Relaxed structures from a DFT study of the reaction O-H* + (O)2TaCl3* → (O)3TaCl2* + HCl (later ligand exchange; following O-H* + TaCl5 → O-TaCl4* + HCl and then O-H* + O-TaCl4* → (O)2TaCl3* + HCl; the grafted Ta is bonded to two O of the surface) on amorphous SiO2 with 4.1 OH per nm²

They can include metastable forms and reference structures, such as a clean host or a free molecule. Learned potentials proposed many of the starting structures, and made any amorphous part.

A slab (Cl3H10O60Si29Ta), relaxed in r2SCAN+rVV10 with the first 34 atoms held:
103
Lattice="12.0481 0 0 -0.1842 12.0409 0 0 0 25" pbc="T T F"
H 6.495 8.504 6
H 1.397 2.37 6.221
H 5.891 4.253 6.189
H 11.44 11.547 6.235
O 0.269 11.591 6.618
O 0.771 2.226 6.933
O 8.161 3.645 7.092
H 10.633 4.226 7.212
Si 6.606 3.958 7.436
Si 6.571 8.685 7.449
Si 0.771 0.764 7.654
O 7.192 10.182 7.744
H 2.94 4.14 7.884
Si 9.444 3.98 8.027
O 5.941 2.668 8.148
O 7.549 7.546 8.092
O 5.076 8.57 8.086
O 2.237 0.405 8.21
O 6.488 5.182 8.481
O 9.145 0.083 8.704
O 11.695 0.874 8.784
O 9.067 5.368 8.81
O 3.884 10.753 8.875
O 9.703 2.679 8.951
Si 7.654 6.183 8.968
Si 7.948 10.878 9.001
Si 3.326 0.06 9.347
Si 10.2 1.178 9.301
Si 4.285 9.267 9.312
O 8.806 9.659 9.647
O 2.968 8.441 9.835
O 6.863 11.426 10.101
O 5.329 9.28 10.562
O 2.308 11.819 10.685
Si 3.009 4.294 9.332
O 2.993 5.889 9.469
O 4.472 1.166 9.662
Si 5.365 2.518 9.672
O 4.385 3.753 9.985
O 1.808 3.577 10.155
O 7.32 6.421 10.534
Si 2.843 7.022 10.58
O 6.521 2.631 10.827
O 10.338 1.085 10.902
Si 9.209 9.476 11.21
O 1.406 6.791 11.3
O 10.702 9.982 11.477
O 11.734 3.257 11.555
O 4.136 7.028 11.575
Si 1.303 3.302 11.673
O 9.004 7.965 11.713
Si 7.109 11.485 11.704
O 9.048 3.176 11.773
Si 10.455 2.349 11.919
Si 4.956 8.402 11.91
Si 7.614 2.44 12.015
Si 7.654 7.096 11.955
Si 2.016 0.278 12.144
O 7.944 0.863 12.058
O 8.198 10.372 12.099
O 1.96 1.91 12.224
O 0.338 11.782 12.363
O 6.408 8.008 12.483
O 1.697 4.565 12.639
O 5.866 11.301 12.724
Si 1.174 6.109 12.762
Si 11.452 10.551 12.79
O 3.964 9.252 12.852
O 7.938 6.066 13.163
O 0.268 9.299 13.325
O 2.766 11.614 13.271
O 10.71 1.801 13.405
O 11.705 6.122 13.356
O 7.18 2.767 13.552
O 1.959 7.151 13.744
O 10.384 11.182 13.857
Si 3.362 10.267 13.963
Si 1.168 8.443 14.375
Si 5.949 11.268 14.372
Si 10.35 0.643 14.473
H 8.038 10.472 14.561
Si 8.208 6.507 14.711
O 8.79 0.904 14.837
Si 7.436 1.801 14.849
O 9.71 7.095 14.81
O 6.239 0.731 14.929
Si 11.226 6.551 14.869
O 2.282 9.487 14.891
O 7.145 10.281 14.872
O 4.574 10.673 14.939
H 7.099 8.454 15.154
O 7.125 7.5 15.336
O 0.117 7.781 15.417
O 8.114 5.134 15.591
O 11.305 0.709 15.765
O 11.373 5.229 15.792
O 7.433 2.703 16.189
H 11.182 1.433 16.386
H 11.207 5.335 16.735
Ta 8.088 4.183 17.17
Cl 9.825 2.822 17.904
Cl 9.206 5.971 18.244
Cl 6.229 4.4 18.435

A slab (Cl2H9O60Si29Ta), relaxed in r2SCAN+rVV10 with the first 34 atoms held:
101
Lattice="12.0481 0 0 -0.1842 12.0409 0 0 0 25" pbc="T T F"
H 6.495 8.504 6
H 1.397 2.37 6.221
H 5.891 4.253 6.189
H 11.44 11.547 6.235
O 0.269 11.591 6.618
O 0.771 2.226 6.933
O 8.161 3.645 7.092
H 10.633 4.226 7.212
Si 6.606 3.958 7.436
Si 6.571 8.685 7.449
Si 0.771 0.764 7.654
O 7.192 10.182 7.744
H 2.94 4.14 7.884
Si 9.444 3.98 8.027
O 5.941 2.668 8.148
O 7.549 7.546 8.092
O 5.076 8.57 8.086
O 2.237 0.405 8.21
O 6.488 5.182 8.481
O 9.145 0.083 8.704
O 11.695 0.874 8.784
O 9.067 5.368 8.81
O 3.884 10.753 8.875
O 9.703 2.679 8.951
Si 7.654 6.183 8.968
Si 7.948 10.878 9.001
Si 3.326 0.06 9.347
Si 10.2 1.178 9.301
Si 4.285 9.267 9.312
O 8.806 9.659 9.647
O 2.968 8.441 9.835
O 6.863 11.426 10.101
O 5.329 9.28 10.562
O 2.308 11.819 10.685
Si 3.017 4.292 9.338
O 2.99 5.885 9.511
O 4.475 1.168 9.668
Si 5.374 2.518 9.676
O 4.397 3.756 9.985
O 1.828 3.551 10.159
O 7.288 6.404 10.526
Si 2.834 7.033 10.607
O 6.535 2.65 10.833
O 10.39 1.083 10.894
Si 9.209 9.456 11.203
O 1.404 6.793 11.343
O 10.737 9.873 11.437
O 11.753 3.27 11.572
O 4.113 7.071 11.619
Si 1.319 3.285 11.677
O 8.991 7.939 11.674
Si 7.144 11.512 11.713
O 9.101 3.194 11.754
O 8.04 0.883 11.949
Si 10.488 2.338 11.915
Si 7.633 7.098 11.931
Si 4.962 8.432 11.928
Si 7.669 2.445 11.981
Si 2.001 0.253 12.142
O 8.208 10.367 12.092
O 1.933 1.881 12.238
O 0.342 11.699 12.318
O 6.42 8.039 12.463
O 1.727 4.541 12.646
Si 11.503 10.433 12.74
Si 1.187 6.074 12.794
O 5.943 11.478 12.814
O 4.052 9.313 12.92
O 7.886 6.093 13.162
O 0.326 9.203 13.319
O 2.731 11.603 13.285
O 10.742 1.754 13.397
O 11.716 6.05 13.397
O 7.298 2.727 13.543
O 1.992 7.083 13.791
O 10.427 11.048 13.785
Si 3.38 10.304 14.011
Si 10.436 0.505 14.391
Si 1.205 8.376 14.414
Si 5.963 11.45 14.473
O 9.677 7.315 14.627
O 8.848 0.675 14.697
Si 8.165 6.691 14.66
Si 7.695 1.819 14.846
Si 11.1 6.579 14.827
O 2.319 9.446 14.911
H 8.003 10.702 14.908
O 7.093 10.39 14.984
O 4.546 10.874 14.969
O 6.389 0.888 15.12
H 7.079 8.665 15.086
O 7.092 7.703 15.249
O 0.122 7.674 15.428
O 8.162 5.397 15.634
O 11.404 0.517 15.665
O 10.779 5.289 15.799
O 8.278 2.812 16.002
H 11.404 1.273 16.271
Ta 9.333 4.294 16.59
Cl 10.984 2.883 17.566
Cl 8.684 5.078 18.609

A slab (Cl2H9O60Si29Ta), relaxed in r2SCAN+rVV10 with the first 34 atoms held:
101
Lattice="12.0481 0 0 -0.1842 12.0409 0 0 0 25" pbc="T T F"
H 6.495 8.504 6
H 1.397 2.37 6.221
H 5.891 4.253 6.189
H 11.44 11.547 6.235
O 0.269 11.591 6.618
O 0.771 2.226 6.933
O 8.161 3.645 7.092
H 10.633 4.226 7.212
Si 6.606 3.958 7.436
Si 6.571 8.685 7.449
Si 0.771 0.764 7.654
O 7.192 10.182 7.744
H 2.94 4.14 7.884
Si 9.444 3.98 8.027
O 5.941 2.668 8.148
O 7.549 7.546 8.092
O 5.076 8.57 8.086
O 2.237 0.405 8.21
O 6.488 5.182 8.481
O 9.145 0.083 8.704
O 11.695 0.874 8.784
O 9.067 5.368 8.81
O 3.884 10.753 8.875
O 9.703 2.679 8.951
Si 7.654 6.183 8.968
Si 7.948 10.878 9.001
Si 3.326 0.06 9.347
Si 10.2 1.178 9.301
Si 4.285 9.267 9.312
O 8.806 9.659 9.647
O 2.968 8.441 9.835
O 6.863 11.426 10.101
O 5.329 9.28 10.562
O 2.308 11.819 10.685
Si 3.017 4.292 9.339
O 2.991 5.885 9.511
O 4.475 1.168 9.668
Si 5.374 2.518 9.676
O 4.397 3.756 9.986
O 1.827 3.551 10.159
O 7.288 6.404 10.526
Si 2.835 7.033 10.607
O 6.535 2.65 10.833
O 10.39 1.083 10.894
Si 9.21 9.456 11.203
O 1.405 6.793 11.343
O 10.738 9.873 11.436
O 11.753 3.27 11.573
O 4.113 7.071 11.619
Si 1.32 3.285 11.677
O 8.992 7.939 11.674
Si 7.144 11.512 11.714
O 9.101 3.194 11.753
O 8.04 0.883 11.949
Si 10.488 2.338 11.915
Si 7.634 7.098 11.931
Si 4.962 8.432 11.929
Si 7.669 2.445 11.981
Si 2.001 0.253 12.142
O 8.208 10.368 12.091
O 1.934 1.881 12.238
O 0.342 11.7 12.318
O 6.42 8.039 12.463
O 1.727 4.541 12.647
Si 11.503 10.433 12.739
Si 1.187 6.074 12.794
O 5.944 11.477 12.815
O 4.051 9.313 12.92
O 7.887 6.093 13.162
O 0.327 9.203 13.318
O 2.731 11.603 13.285
O 10.74 1.754 13.397
O 11.717 6.05 13.398
O 7.3 2.726 13.543
O 1.993 7.083 13.791
O 10.426 11.047 13.784
Si 3.381 10.304 14.011
Si 10.436 0.503 14.39
Si 1.205 8.377 14.414
Si 5.964 11.45 14.474
O 9.677 7.315 14.626
O 8.849 0.673 14.699
Si 8.166 6.691 14.66
Si 7.696 1.818 14.846
Si 11.101 6.579 14.827
O 2.319 9.446 14.912
H 8.003 10.71 14.914
O 7.094 10.392 14.985
O 4.547 10.874 14.969
O 6.389 0.889 15.12
H 7.082 8.665 15.087
O 7.092 7.703 15.249
O 0.121 7.675 15.428
O 8.163 5.396 15.634
O 11.406 0.515 15.662
O 10.78 5.29 15.799
O 8.28 2.812 16.002
H 11.41 1.271 16.267
Ta 9.334 4.294 16.589
Cl 10.986 2.882 17.562
Cl 8.688 5.077 18.609
